Relaxed structures from a DFT study of interstitial H near the interface of amorphous Al2O3 on amorphous InGa3Zn2O8

They can include metastable forms and reference structures, such as a clean host or a free molecule. Learned potentials proposed many of the starting structures, and made any amorphous part.

A periodic cell (Al52Ga30HIn10O158Zn20, charge -1), relaxed in r2SCAN:
271
Lattice="11 0 0 0 11 0 0 0 25.3497" pbc="T T T"
Ga 8.381 3.879 0.239
O 7.893 9.345 0.243
O 0.306 9.883 0.293
In 2.523 3.877 0.451
Zn 7.627 0.314 0.712
Zn 3.614 0.661 0.697
O 5.638 7.166 0.758
Ga 9.614 9.053 0.946
Ga 5.553 5.201 0.97
Ga 3.446 7.321 1.014
O 8.974 5.441 1.15
O 5.794 3.155 1.216
O 3.697 5.449 1.156
O 1.528 7.704 1.203
In 0.006 6.158 1.256
O 8.994 2.792 1.618
O 3.003 2.272 1.7
Zn 10.944 2.839 1.728
O 3.318 10.071 1.723
O 0.376 0.956 1.792
Zn 1.462 9.703 1.921
O 6.313 0.317 2.147
O 9.035 10.529 2.136
O 0.808 4.441 2.347
O 9.91 7.762 2.349
Ga 6.064 2.049 2.625
O 6.034 5.463 2.799
Zn 8.338 6.352 2.78
O 3.959 7.793 2.78
O 7.304 7.96 3.089
Ga 10.318 0.339 3.218
Zn 8.729 3.59 3.322
Ga 5.66 7.253 3.297
Ga 3.882 9.824 3.449
In 7.338 9.984 3.443
Ga 2.854 1.986 3.487
O 0.43 9.803 3.64
O 4.689 2.479 3.889
Zn 4.838 4.514 3.937
O 1.036 6.705 3.89
O 7.314 2.358 3.953
Ga 10.778 8.036 3.973
O 2.881 0.305 4.119
Ga 1.323 4.798 4.097
O 10.041 1.847 4.315
O 8.749 5.185 4.306
O 5.479 9.761 4.348
Zn 2.883 7.116 4.376
O 1.789 2.933 4.603
O 3.169 5.183 4.686
O 8.743 10.636 4.895
O 5.23 7.197 5.139
O 3.064 8.896 5.06
Zn 1.691 10.288 5.19
Ga 8.341 1.464 5.26
Ga 5.54 2.364 5.6
O 5.961 4.189 5.625
O 10.091 7.942 5.643
O 0.575 4.707 5.844
Zn 10.747 2.913 5.922
Ga 4.8 8.873 5.966
O 6.72 1.091 6.194
In 7.849 4.977 6.221
Zn 4.85 5.825 6.38
O 8.806 2.849 6.511
In 2.472 3.834 6.575
O 4.081 2.413 6.749
Zn 10.827 6.318 6.669
In 9.093 9.454 6.655
O 0.68 10.254 6.766
O 4.656 10.461 6.98
O 7.052 9.036 7.068
O 1.002 2.499 7.511
O 9.22 5.755 7.494
O 6.351 5.954 7.628
O 1.359 7.072 7.611
Ga 6.444 10.742 7.606
O 3.702 5.07 7.731
Zn 1.479 0.629 7.836
O 4.263 8.04 7.755
Ga 0.927 8.779 7.928
O 8.643 0.124 8.022
Ga 4.469 1.906 8.465
In 8.085 2.239 8.471
O 10.126 8.924 8.51
Ga 3.933 9.784 8.615
Zn 2.989 6.703 8.707
In 6.215 7.768 8.739
O 6.166 1.256 8.761
O 3.198 0.683 8.871
Ga 5.476 4.79 8.954
O 2.141 9.44 9.116
O 7.168 4.004 9.151
Zn 8.863 5.136 9.277
Ga 0.46 2.726 9.369
O 5.68 9.778 9.435
O 0.255 0.77 9.546
O 9.708 3.235 9.484
O 4.482 3.266 9.71
Ga 9.614 10.871 9.673
O 1.652 4.114 9.754
O 4.86 6.275 9.914
O 7.819 7.228 9.944
Ga 9.515 7.904 9.934
O 10.219 6.288 10.301
Zn 2.139 0.058 10.467
O 8.325 1.049 10.456
Zn 6.392 0.511 10.681
Ga 3.019 3.36 10.822
O 2.374 7.02 10.79
O 9.747 9.472 10.982
O 1.972 1.875 11.209
In 0.875 5.511 11.198
O 3.303 9.873 11.478
In 9.1 2.661 11.61
Zn 7.657 6.31 11.715
Ga 4.193 6.442 11.679
O 10.908 3.683 11.904
O 3.412 4.7 12.035
O 8.159 4.513 12.127
Ga 2.27 8.491 12.068
O 5.904 6.98 12.302
Zn 4.745 10.775 12.362
O 10.202 1.208 12.792
Ga 1.038 1.442 12.781
Ga 9.804 9.076 12.802
O 8.356 7.895 12.929
O 4.078 1.687 12.988
O 0.584 8.272 12.954
O 3.44 7.5 13.116
Ga 6.028 1.934 13.28
O 0.732 5.605 13.329
O 1.617 10.855 13.421
Ga 6.588 8.224 13.489
O 7.941 2.148 13.605
O 5.963 3.752 13.639
Al 0.057 4.029 13.633
Zn 4.057 4.096 13.724
O 6.186 10.041 13.725
H 3.601 1.541 13.822
Al 7.79 4.086 13.81
O 1.276 2.795 14
Al 0.714 7.037 14.276
O 9.633 10.05 14.341
Ga 9.381 1.005 14.516
O 9.542 4.03 14.556
O 7.482 5.612 14.775
Al 3.697 7.491 14.915
O 4.172 5.69 15.045
O 5.754 7.607 15.089
O 3.293 9.309 15.111
Al 1.904 10.451 15.067
O 5.574 1.439 15.159
O 10.281 7.296 15.239
Al 6.409 10.895 15.293
O 2.043 6.797 15.36
O 3.274 3.408 15.507
Al 5.862 5.772 15.608
Al 8.744 6.502 15.719
Al 1.445 2.486 15.793
Al 9.905 9.019 15.809
O 8.045 0.333 15.865
O 10.527 1.895 15.856
Al 2.536 5.105 15.879
O 2.296 0.927 15.957
O 0.845 4.25 16.084
O 8.261 8.245 16.075
O 0.599 9.663 16.051
Al 4.802 2.717 16.178
Al 9.88 3.58 16.356
O 5.838 4.136 16.497
O 5.72 9.82 16.489
Al 6.582 8.231 16.722
Al 4.042 9.403 16.72
O 8.154 2.86 16.922
O 9.034 5.184 16.906
O 4.077 7.677 16.992
O 6.734 6.39 17.156
Al 7.379 4.403 17.348
Al 8.035 1.193 17.435
O 2.687 5.293 17.624
O 4.356 1.944 17.665
O 2.902 10.209 17.67
O 1.6 2.505 17.778
Al 1.13 9.614 17.783
Al 2.733 1.02 17.915
Al 2.928 6.976 18.14
O 10.374 3.46 18.209
Al 1.238 4.33 18.239
O 1.472 7.952 18.23
O 10.278 9.108 18.224
O 6.605 0.618 18.314
O 6.906 8.555 18.447
O 9.417 0.808 18.483
O 0.942 0.201 18.614
Al 10.985 1.8 18.56
O 0.191 5.735 18.581
Al 7.322 6.847 18.908
Al 9.543 5.053 18.959
Al 10.822 7.441 18.971
O 7.589 4.768 19.069
O 9.062 6.857 19.091
Al 5.205 1.56 19.209
Al 6.457 10.078 19.377
Al 9.533 10.256 19.384
O 3.472 0.933 19.679
O 4.812 9.356 19.675
O 3.543 6.809 19.771
O 1.95 4.237 20.032
O 6.04 2.917 20.124
O 6.046 6.444 20.078
O 8.027 10.058 20.243
O 0.538 1.893 20.276
Al 1.058 0.147 20.501
Al 6.233 4.705 20.515
O 5.805 0.474 20.621
Al 4.988 7.825 20.647
O 2.177 9.733 20.61
O 9.865 4.695 20.685
O 0.265 7.488 20.694
Al 3.85 10.469 20.684
Al 3.013 5.478 20.781
O 10.498 10.354 20.826
Al 1.398 3.039 21.231
O 4.448 4.606 21.379
Al 6.648 1.829 21.477
Al 0.13 5.815 21.54
Al 1.814 8.134 21.544
O 6.328 8.55 21.655
O 1.891 6.228 21.917
O 3.676 8.181 21.901
Al 7.69 9.543 21.909
O 8.332 2.333 21.976
O 7.27 4.875 22.032
Al 8.957 4.202 22.154
O 1.107 0.391 22.302
O 2.775 2.45 22.253
O 0.504 3.969 22.403
O 4.008 10.92 22.492
Al 10.716 10.169 22.625
Al 4.212 3.406 22.669
O 9.183 9.038 22.742
O 5.709 2.471 22.845
O 9.87 6.02 22.783
O 7.192 0.076 22.867
Al 2.58 0.827 23.06
O 0.908 8.812 23.055
Al 8.525 1.338 23.462
Al 6.661 5.75 23.459
O 5.083 6.362 23.464
Al 4.305 7.891 23.494
Al 5.465 10.782 23.54
Al 9.333 7.457 23.57
O 10.028 0.462 23.902
O 9.329 3.75 23.947
Al 0.097 3.949 24.081
O 7.663 7.091 24.064
O 5.467 9.125 24.176
O 4.105 3.481 24.434
O 2.975 8 24.65
O 2.168 0.561 24.719
Al 5.764 2.586 24.773
O 6.706 4.555 24.839
Al 1.149 8.376 24.798
O 5.164 0.863 24.894
O 7.592 1.902 24.869
O 0.986 5.147 25.006
O 10.357 7.686 25.007
O 0.557 2.584 25.111
Al 6.668 8.179 25.095
Al 0.458 0.74 25.261

A periodic cell (Al52Ga30HIn10O158Zn20, charge +1), relaxed in HSE06:
271
Lattice="11 0 0 0 11 0 0 0 25.3497" pbc="T T T"
O 7.858 9.361 0.203
Ga 8.331 3.957 0.265
O 0.278 9.909 0.274
In 2.523 3.898 0.403
Zn 7.488 0.292 0.634
O 5.577 7.191 0.602
Zn 3.586 0.688 0.688
Ga 5.53 5.248 0.938
Ga 9.578 9.094 0.923
Ga 3.456 7.348 0.955
O 3.678 5.474 1.091
O 8.948 5.523 1.093
O 5.809 3.203 1.186
In 10.99 6.209 1.241
O 1.529 7.728 1.151
O 8.991 2.886 1.609
O 0.34 1.008 1.745
O 2.981 2.314 1.677
Zn 10.938 2.894 1.677
O 3.28 10.118 1.742
Zn 1.437 9.687 1.892
O 8.984 10.543 2.128
O 6.286 0.362 2.175
O 0.752 4.499 2.336
O 9.883 7.802 2.323
Ga 6.054 2.104 2.607
O 3.952 7.817 2.729
O 5.988 5.542 2.76
Zn 8.302 6.41 2.753
O 7.248 8.013 3.048
Ga 10.282 0.387 3.137
Zn 8.706 3.649 3.321
Ga 5.623 7.311 3.341
In 7.296 10.019 3.448
Ga 2.836 2.03 3.463
Ga 3.859 9.89 3.452
O 0.376 9.848 3.596
O 7.283 2.435 3.939
O 4.663 2.553 3.851
Zn 4.793 4.59 3.902
O 0.954 6.747 3.87
Ga 10.71 8.089 3.967
O 2.877 0.365 4.138
Ga 1.274 4.837 4.074
O 9.998 1.85 4.28
O 8.685 5.249 4.297
Zn 2.812 7.146 4.26
O 5.433 9.743 4.373
O 1.766 2.972 4.574
O 3.114 5.228 4.649
O 8.63 10.669 4.944
O 2.974 8.916 5.002
Zn 1.613 10.332 5.12
Ga 8.303 1.51 5.22
O 5.163 7.217 5.154
Ga 5.48 2.456 5.561
O 5.908 4.262 5.611
O 10.054 8.032 5.653
O 0.53 4.719 5.814
Zn 10.69 2.937 5.876
Ga 4.625 8.847 5.961
O 6.642 1.156 6.12
In 7.805 4.991 6.21
Zn 4.809 5.859 6.419
O 8.749 2.863 6.494
In 2.44 3.87 6.516
Zn 10.761 6.341 6.619
O 4.043 2.44 6.734
In 9.11 9.57 6.708
O 0.628 10.299 6.728
O 4.549 10.434 6.987
O 7.099 9.165 7.246
Ga 6.32 10.815 7.386
O 0.952 2.504 7.459
O 9.188 5.724 7.472
O 1.308 7.07 7.561
O 3.623 5.087 7.731
O 6.314 5.998 7.657
Zn 1.505 0.646 7.761
O 4.239 8.039 7.766
Ga 0.863 8.774 7.832
O 8.841 0.267 8.073
Ga 4.433 1.912 8.444
In 8.039 2.223 8.482
O 10.11 8.915 8.523
O 6.118 1.164 8.702
Zn 2.912 6.711 8.703
Ga 3.876 9.77 8.657
In 6.185 7.805 8.79
O 3.141 0.72 8.887
Ga 5.455 4.819 8.958
O 2.076 9.461 8.981
O 7.128 3.988 9.087
Ga 0.365 2.751 9.239
Zn 8.797 5.144 9.254
O 9.641 3.217 9.532
O 5.483 9.688 9.639
O 0.257 0.867 9.687
O 4.478 3.284 9.656
Ga 9.599 10.918 9.77
O 1.615 3.949 9.869
O 4.868 6.286 9.958
O 7.804 7.255 9.975
Ga 9.509 7.911 9.951
O 10.16 6.261 10.33
Zn 1.906 0.01 10.359
Zn 6.299 0.252 10.559
O 8.229 0.996 10.568
Ga 3.081 3.323 10.847
O 2.286 6.895 10.766
O 9.77 9.473 11.024
In 0.793 5.431 11.204
O 2.961 9.827 11.417
O 2.425 1.739 11.562
In 9.13 2.592 11.668
Ga 4.292 6.392 11.737
Zn 7.722 6.302 11.758
O 10.928 3.595 11.997
Ga 2.224 8.313 12.028
O 5.358 1.041 12.08
O 3.539 4.639 12.063
O 8.17 4.457 12.163
O 5.973 6.92 12.404
Zn 3.673 0.245 12.503
O 10.308 1.098 12.862
Ga 1.098 1.5 12.896
Ga 9.82 9.078 12.873
O 8.405 7.877 12.979
O 0.602 8.31 13.026
O 3.466 7.438 13.114
O 0.696 5.636 13.333
Ga 6.186 1.845 13.471
O 2.048 0.091 13.632
O 8.031 2.096 13.641
Ga 6.643 8.214 13.558
O 5.991 3.653 13.746
Al 0.054 4.062 13.71
Zn 4.128 4.168 13.795
Al 7.816 4.08 13.85
O 6.271 9.973 13.918
O 1.28 2.86 14.079
Al 0.744 7.054 14.317
H 4.279 9.671 14.526
O 9.681 10.018 14.455
Ga 9.427 0.941 14.602
O 9.539 4.046 14.614
O 7.498 5.593 14.818
Al 3.781 7.476 15.003
O 3.489 9.313 14.964
O 4.205 5.687 15.116
O 5.481 1.346 15.165
O 5.773 7.57 15.163
O 10.341 7.268 15.326
Al 2.127 10.498 15.287
O 2.096 6.816 15.38
Al 6.398 10.821 15.443
O 3.295 3.431 15.516
Al 5.895 5.748 15.669
Al 8.794 6.468 15.738
Al 1.447 2.54 15.848
O 8.024 0.352 15.928
O 10.541 1.905 15.897
Al 2.549 5.106 15.905
Al 9.981 8.98 15.939
O 0.736 9.619 16.016
O 2.318 1.033 16.077
O 0.85 4.286 16.113
O 8.307 8.191 16.118
Al 4.785 2.697 16.197
Al 9.856 3.562 16.403
O 5.848 4.098 16.523
O 5.715 9.742 16.638
Al 6.654 8.181 16.751
O 8.155 2.85 16.967
O 9.028 5.17 16.955
O 4.023 7.671 17.081
O 6.727 6.346 17.213
Al 7.374 4.385 17.388
Al 8.025 1.19 17.501
O 2.893 10.209 17.473
O 2.683 5.256 17.648
Al 4.323 9.303 17.619
O 4.385 1.937 17.697
O 1.602 2.546 17.828
Al 1.166 9.61 17.759
Al 2.738 1.05 17.916
O 10.261 9.116 18.088
O 10.381 3.474 18.231
Al 2.85 6.915 18.158
Al 1.215 4.335 18.254
O 1.464 7.976 18.297
O 6.621 0.57 18.379
O 9.463 0.829 18.46
O 6.888 8.484 18.508
O 0.967 0.191 18.585
Al 0.006 1.812 18.553
O 0.193 5.76 18.556
Al 9.555 5.063 18.949
Al 7.318 6.779 18.96
Al 10.806 7.44 18.981
O 7.584 4.748 19.109
O 9.059 6.858 19.108
Al 5.23 1.507 19.225
Al 9.595 10.286 19.33
O 4.677 9.338 19.401
Al 6.499 9.964 19.546
O 3.441 0.891 19.652
O 3.535 6.782 19.769
O 1.911 4.274 20.057
O 6.033 6.385 20.124
O 6.082 2.805 20.192
O 8.123 10.192 20.234
O 0.547 1.884 20.264
Al 1.099 0.149 20.471
Al 6.224 4.616 20.537
O 5.683 0.351 20.612
Al 4.954 7.769 20.554
O 2.199 9.734 20.584
O 9.888 4.724 20.672
O 0.254 7.472 20.702
Al 3.873 10.469 20.705
Al 3.017 5.463 20.808
O 10.569 10.295 20.764
Al 1.384 3.041 21.223
O 6.33 8.791 21.207
O 4.439 4.539 21.351
Al 1.799 8.161 21.52
Al 6.688 1.671 21.561
Al 0.155 5.807 21.553
O 3.727 8.282 21.813
O 1.922 6.276 21.93
Al 7.702 9.648 21.874
O 8.36 2.369 21.958
O 7.273 4.864 22.028
Al 8.95 4.223 22.095
O 2.75 2.448 22.242
O 1.088 0.401 22.271
O 0.514 3.997 22.393
O 3.962 10.945 22.505
Al 4.216 3.35 22.644
Al 10.706 10.204 22.587
O 7.082 0.127 22.741
O 9.163 9.078 22.714
O 9.873 5.976 22.818
O 5.696 2.415 22.855
O 0.888 8.836 23.025
Al 2.54 0.839 23.051
O 5.093 6.433 23.257
Al 6.642 5.776 23.41
Al 4.281 7.929 23.434
Al 9.34 7.477 23.53
Al 5.441 10.841 23.504
Al 8.777 1.756 23.576
O 10.065 0.561 23.899
O 9.333 3.612 23.926
O 7.645 7.141 23.95
O 5.512 9.138 24.007
Al 0.105 3.994 24.067
O 4.108 3.476 24.406
O 2.971 8.047 24.597
O 2.154 0.574 24.706
Al 5.758 2.578 24.762
O 6.7 4.626 24.812
Al 1.128 8.411 24.769
O 5.191 0.84 24.932
O 7.577 1.942 24.869
O 0.967 5.181 25.005
O 10.338 7.725 24.975
Al 6.657 8.205 25.006
O 0.591 2.628 25.08
Al 0.455 0.769 25.245

A periodic cell (Al52Ga30HIn10O158Zn20, net moment 1 μB), relaxed in HSE06:
271
Lattice="11 0 0 0 11 0 0 0 25.3497" pbc="T T T"
Ga 8.364 3.949 0.221
O 7.86 9.367 0.222
O 0.269 9.907 0.275
In 2.521 3.904 0.404
Zn 7.532 0.309 0.698
Zn 3.578 0.69 0.669
O 5.604 7.199 0.706
Ga 5.533 5.243 0.941
Ga 9.576 9.087 0.926
Ga 3.435 7.342 0.973
O 3.678 5.473 1.114
O 8.945 5.5 1.144
O 5.78 3.187 1.193
In 10.975 6.196 1.234
O 1.507 7.724 1.17
O 8.973 2.867 1.594
O 0.333 0.998 1.735
O 2.96 2.311 1.671
Zn 10.922 2.885 1.657
O 3.273 10.131 1.741
Zn 1.431 9.7 1.885
O 8.976 10.545 2.143
O 6.277 0.354 2.19
O 0.738 4.487 2.337
O 9.875 7.804 2.328
Ga 6.043 2.099 2.609
O 3.927 7.826 2.741
O 5.985 5.518 2.774
Zn 8.303 6.418 2.771
Ga 10.284 0.389 3.136
O 7.245 8.007 3.093
Zn 8.676 3.675 3.277
Ga 5.61 7.296 3.3
Ga 3.847 9.887 3.449
Ga 2.823 2.026 3.455
In 7.287 10.012 3.473
O 0.374 9.849 3.595
O 7.281 2.442 3.933
O 4.651 2.546 3.851
Zn 4.779 4.582 3.904
O 0.95 6.738 3.88
Ga 10.713 8.088 3.962
O 2.867 0.365 4.137
Ga 1.259 4.829 4.072
O 10.003 1.839 4.286
O 8.685 5.241 4.305
Zn 2.806 7.139 4.28
O 5.416 9.755 4.38
O 1.757 2.964 4.573
O 3.102 5.215 4.655
O 2.955 8.918 5.005
O 8.627 10.671 4.954
O 5.133 7.213 5.128
Zn 1.603 10.339 5.12
Ga 8.303 1.516 5.21
Ga 5.473 2.451 5.557
O 5.903 4.255 5.616
O 10.047 8.031 5.641
O 0.525 4.711 5.815
Zn 10.688 2.93 5.871
Ga 4.61 8.841 5.95
O 6.635 1.148 6.099
In 7.805 4.977 6.211
Zn 4.808 5.864 6.407
O 8.745 2.852 6.5
In 2.438 3.87 6.508
Zn 10.758 6.347 6.605
O 4.038 2.437 6.73
In 9.126 9.575 6.713
O 0.626 10.295 6.73
O 4.539 10.428 6.977
O 7.108 9.174 7.236
Ga 6.307 10.811 7.366
O 0.952 2.499 7.456
O 9.195 5.714 7.465
O 1.335 7.065 7.512
O 6.316 6.005 7.64
O 3.631 5.083 7.725
Zn 1.496 0.639 7.77
O 4.237 8.034 7.756
Ga 0.879 8.761 7.822
O 8.882 0.266 8.087
Ga 4.438 1.912 8.438
In 8.046 2.217 8.493
O 10.126 8.851 8.481
O 6.123 1.161 8.681
Zn 2.902 6.699 8.703
Ga 3.875 9.764 8.651
In 6.192 7.81 8.77
O 3.148 0.717 8.867
Ga 5.451 4.822 8.936
O 2.074 9.462 8.987
O 7.127 3.991 9.061
Ga 0.371 2.754 9.233
Zn 8.789 5.151 9.247
O 9.652 3.231 9.542
O 4.483 3.287 9.644
O 5.492 9.686 9.614
O 0.275 0.878 9.705
Ga 9.603 10.958 9.8
O 1.615 3.952 9.868
O 4.868 6.29 9.942
O 7.808 7.257 9.949
Ga 9.516 7.904 9.928
O 10.143 6.249 10.339
Zn 1.96 0.041 10.371
Zn 6.293 0.244 10.549
O 8.219 1.032 10.552
O 2.232 6.9 10.711
Ga 3.091 3.328 10.841
O 9.771 9.481 10.987
In 0.774 5.408 11.216
O 3.02 9.836 11.404
O 2.441 1.738 11.535
In 9.136 2.63 11.676
Zn 7.756 6.322 11.749
Ga 4.337 6.397 11.726
Ga 2.207 8.326 11.948
O 5.34 1.057 12.024
O 3.546 4.658 12.044
O 10.978 3.553 12.065
O 8.17 4.475 12.146
O 6.001 6.957 12.376
Zn 3.658 0.192 12.611
O 10.25 1.093 12.802
Ga 1.03 1.552 12.782
Ga 9.826 9.096 12.838
O 8.448 7.861 12.949
O 3.467 7.475 13.033
O 0.601 8.309 12.98
O 0.679 5.64 13.309
Ga 6.185 1.87 13.397
O 1.807 0.004 13.5
Ga 6.686 8.261 13.525
O 8.021 2.125 13.623
O 5.985 3.674 13.703
Al 0.136 4.062 13.832
Al 7.818 4.098 13.838
Zn 4.118 4.159 13.78
O 6.547 10.055 13.793
O 1.355 2.792 14.043
H 3.968 0.828 14.188
Al 0.709 7.063 14.279
O 9.701 10.034 14.414
Ga 9.437 0.96 14.567
O 9.529 4.04 14.594
O 7.491 5.617 14.799
Al 3.73 7.508 14.858
O 4.199 5.715 15.044
O 5.773 7.625 15.101
O 3.352 9.312 15.11
Al 1.982 10.477 15.146
O 5.564 1.395 15.153
O 2.08 6.815 15.302
O 10.32 7.296 15.303
Al 6.496 10.848 15.332
O 3.31 3.44 15.521
Al 5.878 5.808 15.636
Al 8.767 6.509 15.734
Al 1.487 2.517 15.818
O 8.087 0.379 15.917
O 10.552 1.919 15.869
O 0.834 4.296 15.894
Al 2.535 5.136 15.869
Al 9.955 9.01 15.905
O 2.31 0.957 16.041
O 8.288 8.238 16.101
O 0.666 9.668 16.057
Al 4.818 2.734 16.19
Al 9.861 3.585 16.377
O 5.85 4.152 16.505
O 5.75 9.815 16.523
Al 6.614 8.232 16.742
Al 4.081 9.375 16.741
O 9.042 5.201 16.931
O 8.158 2.889 16.957
O 4.082 7.658 17.005
O 6.742 6.395 17.176
Al 7.381 4.438 17.364
Al 8.047 1.228 17.477
O 2.64 5.309 17.613
O 4.38 1.957 17.668
O 2.93 10.21 17.654
O 1.621 2.578 17.769
Al 1.175 9.635 17.787
Al 2.753 1.037 17.918
Al 2.921 6.983 18.145
O 10.408 3.494 18.197
O 1.471 7.97 18.239
O 10.276 9.136 18.155
O 6.619 0.633 18.331
Al 1.261 4.351 18.341
O 9.447 0.843 18.486
Al 0.008 1.827 18.539
O 6.914 8.553 18.469
O 0.974 0.236 18.589
O 0.202 5.752 18.604
Al 7.33 6.853 18.933
Al 9.546 5.083 18.958
Al 10.827 7.461 18.968
O 7.593 4.798 19.084
O 9.073 6.882 19.087
Al 5.218 1.567 19.214
Al 6.459 10.079 19.393
Al 9.545 10.279 19.355
O 4.799 9.375 19.642
O 3.48 0.949 19.67
O 3.547 6.809 19.766
O 6.045 2.927 20.131
O 1.967 4.261 20.066
O 6.044 6.455 20.092
O 0.561 1.923 20.25
O 8.048 10.1 20.223
Al 1.068 0.175 20.48
Al 6.228 4.715 20.524
O 5.802 0.481 20.622
Al 4.988 7.85 20.624
O 2.175 9.759 20.593
O 9.863 4.717 20.68
O 0.261 7.516 20.687
Al 3.853 10.481 20.672
Al 3.024 5.511 20.814
O 10.518 10.362 20.786
Al 1.394 3.053 21.246
O 4.448 4.613 21.389
Al 6.655 1.833 21.478
Al 0.124 5.843 21.533
Al 1.804 8.166 21.532
O 6.331 8.615 21.588
O 1.882 6.267 21.917
O 3.672 8.216 21.872
Al 7.693 9.587 21.884
O 8.33 2.361 21.975
O 7.263 4.892 22.032
Al 8.949 4.23 22.147
O 1.092 0.424 22.275
O 2.767 2.463 22.254
O 0.499 4.002 22.393
O 3.995 10.944 22.476
Al 10.708 10.197 22.593
Al 4.215 3.4 22.657
O 9.179 9.071 22.714
O 7.189 0.112 22.843
O 5.702 2.462 22.842
O 9.863 6.048 22.769
Al 2.564 0.837 23.04
O 0.896 8.846 23.036
Al 6.646 5.784 23.439
O 5.079 6.415 23.423
Al 8.517 1.371 23.46
Al 9.323 7.49 23.543
Al 4.287 7.933 23.471
Al 5.458 10.823 23.51
O 10.02 0.489 23.871
O 9.316 3.785 23.94
O 7.651 7.127 24.026
Al 0.082 3.98 24.065
O 5.459 9.162 24.131
O 4.105 3.494 24.416
O 2.958 8.04 24.627
O 2.143 0.564 24.691
Al 5.759 2.595 24.765
O 6.692 4.602 24.828
Al 1.123 8.406 24.776
O 5.161 0.87 24.895
O 7.574 1.912 24.863
O 0.965 5.159 25.01
O 10.336 7.717 24.984
O 0.554 2.605 25.066
Al 6.645 8.204 25.051
Al 0.434 0.763 25.219
